Relaxed structures: LaTiNi2Ge2

Films of LaTiNi2Ge2 with (11-20) faces were cut to different thicknesses. Each has the bulk's composition, and bare surfaces. Indices refer to the conventional cell of the ordered crystal (P-3m1). The in-plane lattice was held at the bulk's, and all atoms relaxed.

The (11-20) surface of LaTiNi2Ge2 (P-3m1), 4.1 Å film, relaxed in r2SCAN (VASP):
12
Lattice="7.1038 0 0 0 7.1177 0 0 0 15.0451" pbc="T T F"
Ge 2.085 1.371 6.424
Ge 5.019 5.747 6.424
Ni 4.46 0.981 6.499
Ni 2.644 6.137 6.499
Ti 3.552 3.559 6.687
La 0 3.559 6.799
La 0 0 8.246
Ti 3.552 0 8.358
Ni 2.644 2.578 8.546
Ni 4.46 4.539 8.546
Ge 5.019 2.188 8.621
Ge 2.085 4.93 8.621

The (11-20) surface of LaTiNi2Ge2 (P-3m1), 4.1 Å film, relaxed in PBEsol (VASP):
12
Lattice="6.9931 0 0 0 7.0843 0 0 0 15.0451" pbc="T T F"
Ge 2.053 1.357 6.413
Ge 4.94 5.727 6.413
Ni 4.424 0.985 6.509
Ni 2.569 6.099 6.509
Ti 3.497 3.542 6.687
La 0 3.542 6.804
La 0 0 8.241
Ti 3.497 0 8.359
Ni 2.569 2.557 8.536
Ni 4.424 4.527 8.536
Ge 4.94 2.185 8.632
Ge 2.053 4.9 8.632

The (11-20) surface of LaTiNi2Ge2 (P-3m1), 6.1 Å film, relaxed in r2SCAN (VASP):
18
Lattice="7.1038 0 0 0 7.1177 0 0 0 17.0901" pbc="T T F"
Ge 2.093 1.259 6.423
Ge 5.01 5.859 6.423
La 0 3.559 6.501
Ti 3.552 3.559 6.5
Ni 4.45 1.088 6.645
Ni 2.653 6.03 6.645
La 0 0 8.545
Ti 3.552 0 8.545
Ge 5.197 2.38 8.545
Ni 2.732 2.485 8.545
Ni 4.372 4.633 8.545
Ge 1.906 4.737 8.545
Ni 4.45 1.088 10.445
Ni 2.653 6.03 10.445
La 0 3.559 10.589
Ti 3.552 3.559 10.59
Ge 2.093 1.259 10.667
Ge 5.01 5.859 10.667

The (11-20) surface of LaTiNi2Ge2 (P-3m1), 6.1 Å film, relaxed in PBEsol (VASP):
18
Lattice="6.9931 0 0 0 7.0843 0 0 0 17.0901" pbc="T T F"
Ge 2.04 1.247 6.433
Ge 4.953 5.837 6.433
La 0 3.542 6.521
Ti 3.497 3.542 6.501
Ni 4.393 1.089 6.645
Ni 2.6 5.996 6.645
La 0 0 8.545
Ti 3.497 0 8.545
Ge 5.118 2.367 8.545
Ni 2.671 2.461 8.545
Ni 4.322 4.623 8.545
Ge 1.875 4.717 8.545
Ni 4.393 1.089 10.445
Ni 2.6 5.996 10.445
La 0 3.542 10.569
Ti 3.497 3.542 10.589
Ge 2.04 1.247 10.657
Ge 4.953 5.837 10.657

The (11-20) surface of LaTiNi2Ge2 (P-3m1), 8.2 Å film, relaxed in r2SCAN (VASP):
24
Lattice="7.1038 0 0 0 7.1177 0 0 0 19.1352" pbc="T T F"
Ge 2.129 1.308 6.389
Ge 4.975 5.809 6.389
La 0 3.559 6.533
Ni 4.484 1.053 6.602
Ti 3.552 3.559 6.611
Ni 2.62 6.064 6.602
La 0 0 8.447
Ti 3.552 0 8.529
Ge 5.081 2.363 8.525
Ge 2.023 4.755 8.525
Ni 2.478 2.399 8.587
Ni 4.626 4.718 8.587
Ni 4.626 1.16 10.548
Ni 2.478 5.958 10.548
Ge 2.023 1.196 10.61
Ti 3.552 3.559 10.606
Ge 5.081 5.922 10.61
La 0 3.559 10.688
Ti 3.552 0 12.524
Ni 2.62 2.506 12.533
Ni 4.484 4.612 12.533
La 0 0 12.602
Ge 4.975 2.251 12.746
Ge 2.129 4.867 12.746

The (11-20) surface of LaTiNi2Ge2 (P-3m1), 8.2 Å film, relaxed in PBEsol (VASP):
24
Lattice="6.9931 0 0 0 7.0843 0 0 0 19.1352" pbc="T T F"
Ge 2.064 1.289 6.393
Ge 4.929 5.795 6.393
La 0 3.542 6.542
Ni 4.407 1.046 6.617
Ti 3.497 3.542 6.597
Ni 2.586 6.039 6.617
La 0 0 8.485
Ge 4.998 2.356 8.526
Ge 1.995 4.728 8.526
Ti 3.497 0 8.555
Ni 2.424 2.373 8.577
Ni 4.569 4.711 8.577
Ge 1.995 1.186 10.609
Ni 4.569 1.169 10.558
La 0 3.542 10.65
Ti 3.497 3.542 10.581
Ni 2.424 5.916 10.558
Ge 4.998 5.898 10.609
Ti 3.497 0 12.538
Ni 2.586 2.497 12.518
Ni 4.407 4.588 12.518
La 0 0 12.594
Ge 4.929 2.253 12.742
Ge 2.064 4.832 12.742
